Relaxed structures: P63/mmc MoS2(0001) on P4/nmm LaCuOS(001)

9 cells of MoS2(0001) on 5 of LaCuOS(001), with [1-100] along [110]; the film is strained by +2.0% and −1.9% in the plane and +0.5% along its normal. The learned potential PET-MAD placed the film on the substrate, for up to three pairs of terminations. DFT then relaxed up to 6 Å on each side of the interface, with the rest of the substrate held and the rest of the film rigid, and the same atoms of each slab alone.

The interface (30 Cu, 30 La, 36 Mo, 30 O and 102 S atoms), relaxed in r2SCAN+rVV10:
228
Lattice="3.9645 3.9645 0 -11.8935 7.929 0 0 0 61.44" pbc="T T F"
Cu -3.971 3.955 6.52
Cu -0.006 3.955 6.52
Cu -7.935 7.919 6.52
Cu -3.971 7.919 6.52
Cu -7.935 11.884 6.52
S 0.002 1.972 7.305
S -7.927 5.936 7.305
S -3.963 5.936 7.305
S 0.002 5.936 7.305
S -7.927 9.901 7.305
La -5.944 3.966 9.057
La -1.98 3.966 9.057
La 1.984 3.966 9.057
La -9.909 7.93 9.057
La -5.944 7.93 9.057
O -1.981 1.983 10.314
O 1.984 1.983 10.314
O -3.962 3.965 10.296
O 0.003 3.965 10.296
O -5.945 5.948 10.314
O -1.981 5.948 10.314
O -11.891 7.929 10.296
O -7.926 7.929 10.296
O -3.962 7.929 10.296
O -5.945 9.912 10.314
La 0.002 1.982 11.575
La -7.927 5.947 11.575
La -3.963 5.947 11.575
La 0.002 5.947 11.575
La -7.927 9.911 11.575
S -5.947 3.965 13.168
S -1.982 3.965 13.168
S 1.982 3.964 13.168
S -9.911 7.929 13.168
S -5.947 7.929 13.168
Cu 0 0 14.515
Cu -1.982 1.982 14.515
Cu 1.982 1.982 14.515
Cu -3.964 3.965 14.515
Cu 0 3.965 14.515
Cu -5.947 5.947 14.515
Cu -1.982 5.947 14.515
Cu -7.929 7.929 14.515
Cu -3.964 7.929 14.515
Cu -5.947 9.911 14.515
S 0 1.982 15.863
S -7.929 5.947 15.863
S -3.964 5.947 15.863
S 0 5.947 15.863
S -7.929 9.911 15.863
La -5.947 3.965 17.482
La -1.982 3.965 17.482
La 1.982 3.964 17.482
La -9.911 7.929 17.482
La -5.947 7.929 17.482
O 0 0 18.748
O -1.982 1.982 18.748
O 1.982 1.982 18.748
O -3.964 3.965 18.748
O 0 3.965 18.748
O -5.947 5.947 18.748
O -1.982 5.947 18.748
O -7.929 7.929 18.748
O -3.964 7.929 18.748
O -5.947 9.911 18.748
La 0 1.982 20.014
La -7.929 5.947 20.014
La -3.964 5.947 20.014
La 0 5.947 20.014
La -7.929 9.911 20.014
S -5.947 3.965 21.632
S -1.982 3.965 21.632
S 1.982 3.964 21.632
S -9.911 7.929 21.632
S -5.947 7.929 21.632
Cu 0 0 22.98
Cu -1.982 1.982 22.98
Cu 1.982 1.982 22.98
Cu -3.964 3.965 22.98
Cu 0 3.965 22.98
Cu -5.947 5.947 22.98
Cu -1.982 5.947 22.98
Cu -7.929 7.929 22.98
Cu -3.964 7.929 22.98
Cu -5.947 9.911 22.98
S 0 1.982 24.327
S -7.929 5.947 24.327
S -3.964 5.947 24.327
S 0 5.947 24.327
S -7.929 9.911 24.327
La -5.942 3.966 25.947
La 1.986 3.969 25.948
La -9.912 7.939 25.939
La -5.94 7.925 25.94
La -1.978 3.967 25.96
O 0.002 0.008 27.198
O -1.974 1.982 27.231
O 1.983 1.989 27.225
O -3.965 3.968 27.207
O 0.009 3.967 27.206
O -5.939 5.945 27.225
O -1.982 5.953 27.229
O -7.926 7.932 27.18
O -3.957 7.927 27.195
O -5.944 9.915 27.195
La 0.01 1.982 28.5
La 0.004 5.95 28.472
La -7.932 5.95 28.459
La -3.964 5.954 28.498
La -7.918 9.915 28.462
S -1.973 3.972 30.101
S -9.921 7.915 30.128
S -5.921 7.965 30.1
S 2.029 3.962 30.24
S -2.005 7.941 30.254
Cu -2.058 2.02 31.173
Cu -1.873 5.918 31.196
Cu -6.075 6.017 31.167
Cu -9.743 9.869 31.204
Cu -5.935 9.916 31.154
S -6.756 6.738 33.319
S -8.991 9.055 33.329
S -5.902 9.87 33.343
S -0.173 0.192 33.364
S -2.366 2.355 33.363
S 0.699 3.264 33.36
S -4.561 4.592 33.378
S -1.499 5.502 33.368
S -3.696 7.658 33.359
Mo 1.134 1.501 34.92
Mo -4.135 2.825 34.929
Mo -1.061 3.701 34.916
Mo 2.027 4.562 34.93
Mo -6.347 5.001 34.924
Mo -3.271 5.909 34.937
Mo -8.544 7.231 34.871
Mo -5.462 8.094 34.898
Mo -7.662 10.323 34.911
S -6.791 6.793 36.444
S -8.971 8.988 36.448
S -5.879 9.883 36.441
S -0.163 0.179 36.484
S -2.364 2.382 36.475
S 0.701 3.262 36.48
S -4.579 4.586 36.49
S -1.489 5.472 36.477
S -3.713 7.676 36.482
S 1.129 1.481 39.567
S -4.157 2.803 39.567
S -1.074 3.684 39.567
S 2.01 4.565 39.567
S -6.36 5.005 39.567
S -3.276 5.886 39.567
S -8.562 7.208 39.567
S -5.479 8.089 39.567
S -7.681 10.291 39.567
Mo -0.187 0.166 41.123
Mo -2.389 2.368 41.123
Mo 0.694 3.249 41.123
Mo -4.592 4.571 41.123
Mo -1.508 5.452 41.123
Mo -6.794 6.773 41.123
Mo -3.711 7.654 41.123
Mo -8.997 8.976 41.123
Mo -5.913 9.857 41.123
S 1.128 1.48 42.679
S -4.158 2.802 42.679
S -1.075 3.683 42.679
S 2.009 4.564 42.679
S -6.361 5.004 42.679
S -3.277 5.885 42.679
S -8.563 7.207 42.679
S -5.48 8.088 42.679
S -7.682 10.29 42.679
S -0.19 0.166 45.797
S -2.393 2.368 45.797
S 0.691 3.249 45.797
S -4.595 4.571 45.797
S -1.512 5.452 45.797
S -6.798 6.773 45.797
S -3.714 7.654 45.797
S -9 8.976 45.797
S -5.917 9.857 45.797
Mo 1.125 1.482 47.353
Mo -4.161 2.803 47.353
Mo -1.078 3.684 47.353
Mo 2.006 4.565 47.353
Mo -6.364 5.005 47.353
Mo -3.28 5.886 47.353
Mo -8.566 7.208 47.353
Mo -5.483 8.089 47.353
Mo -7.685 10.291 47.353
S -0.189 0.166 48.908
S -2.392 2.369 48.908
S 0.692 3.25 48.908
S -4.594 4.571 48.908
S -1.511 5.452 48.908
S -6.797 6.774 48.908
S -3.713 7.655 48.908
S -8.999 8.976 48.908
S -5.916 9.857 48.908
S 1.14 1.495 51.962
S -4.146 2.817 51.962
S -1.063 3.698 51.962
S 2.021 4.579 51.962
S -6.349 5.019 51.962
S -3.265 5.9 51.962
S -8.551 7.222 51.962
S -5.468 8.103 51.962
S -7.67 10.305 51.962
Mo -0.175 0.179 53.517
Mo -2.377 2.382 53.517
Mo 0.706 3.263 53.517
Mo -4.58 4.584 53.517
Mo -1.496 5.465 53.517
Mo -6.782 6.787 53.517
Mo -3.699 7.668 53.517
Mo -8.985 8.989 53.517
Mo -5.901 9.87 53.517
S 1.141 1.494 55.073
S -4.145 2.816 55.073
S -1.062 3.697 55.073
S 2.022 4.578 55.073
S -6.348 5.018 55.073
S -3.264 5.899 55.073
S -8.55 7.221 55.073
S -5.467 8.102 55.073
S -7.669 10.304 55.073

The strained slab of P63/mmc MoS2(0001) alone (36 Mo and 72 S atoms), relaxed in r2SCAN+rVV10:
108
Lattice="3.9645 3.9645 0 -11.8935 7.929 0 0 0 35.84" pbc="T T F"
S -0.167 0.182 7.087
S -2.369 2.384 7.086
S 0.714 3.265 7.086
S -4.572 4.587 7.087
S -1.488 5.468 7.086
S -6.774 6.789 7.086
S -3.691 7.67 7.087
S -8.977 8.992 7.086
S -5.893 9.873 7.087
Mo 1.147 1.496 8.641
Mo -4.14 2.817 8.641
Mo -1.056 3.698 8.641
Mo 2.028 4.579 8.641
Mo -6.342 5.02 8.641
Mo -3.258 5.901 8.641
Mo -8.544 7.222 8.641
Mo -5.461 8.103 8.641
Mo -7.663 10.306 8.641
S -0.167 0.183 10.196
S -2.37 2.385 10.196
S 0.714 3.266 10.196
S -4.572 4.588 10.196
S -1.489 5.469 10.197
S -6.775 6.79 10.196
S -3.691 7.671 10.196
S -8.977 8.993 10.196
S -5.894 9.874 10.196
S 1.164 1.508 13.248
S -4.122 2.829 13.248
S -1.039 3.71 13.248
S 2.045 4.591 13.248
S -6.325 5.032 13.248
S -3.241 5.913 13.248
S -8.527 7.234 13.248
S -5.444 8.115 13.248
S -7.646 10.318 13.248
Mo -0.151 0.192 14.804
Mo -2.354 2.395 14.804
Mo 0.729 3.276 14.804
Mo -4.556 4.597 14.804
Mo -1.473 5.478 14.804
Mo -6.759 6.8 14.804
Mo -3.675 7.681 14.804
Mo -8.961 9.002 14.804
Mo -5.878 9.883 14.804
S 1.163 1.507 16.36
S -4.123 2.828 16.36
S -1.039 3.709 16.36
S 2.044 4.59 16.36
S -6.325 5.031 16.36
S -3.242 5.912 16.36
S -8.528 7.233 16.36
S -5.444 8.114 16.36
S -7.647 10.317 16.36
S -0.155 0.193 19.479
S -2.358 2.395 19.479
S 0.726 3.276 19.479
S -4.56 4.598 19.479
S -1.477 5.479 19.479
S -6.763 6.8 19.479
S -3.679 7.681 19.479
S -8.965 9.002 19.479
S -5.882 9.883 19.479
Mo 1.16 1.508 21.034
Mo -4.126 2.83 21.034
Mo -1.042 3.711 21.034
Mo 2.041 4.592 21.034
Mo -6.328 5.032 21.034
Mo -3.245 5.913 21.034
Mo -8.531 7.235 21.034
Mo -5.447 8.116 21.034
Mo -7.65 10.318 21.034
S -0.154 0.193 22.589
S -2.357 2.395 22.589
S 0.727 3.276 22.589
S -4.559 4.598 22.589
S -1.475 5.479 22.589
S -6.761 6.8 22.589
S -3.678 7.681 22.589
S -8.964 9.003 22.589
S -5.88 9.884 22.589
S 1.175 1.522 25.643
S -4.111 2.843 25.643
S -1.028 3.724 25.643
S 2.056 4.605 25.643
S -6.314 5.046 25.643
S -3.23 5.927 25.643
S -8.516 7.248 25.643
S -5.433 8.129 25.643
S -7.635 10.332 25.643
Mo -0.139 0.206 27.198
Mo -2.342 2.408 27.198
Mo 0.742 3.289 27.198
Mo -4.544 4.611 27.198
Mo -1.461 5.492 27.198
Mo -6.747 6.813 27.198
Mo -3.663 7.694 27.198
Mo -8.949 9.016 27.198
Mo -5.866 9.897 27.198
S 1.176 1.521 28.754
S -4.11 2.842 28.754
S -1.026 3.723 28.754
S 2.057 4.604 28.754
S -6.312 5.045 28.754
S -3.229 5.926 28.754
S -8.515 7.247 28.754
S -5.431 8.128 28.754
S -7.634 10.331 28.754
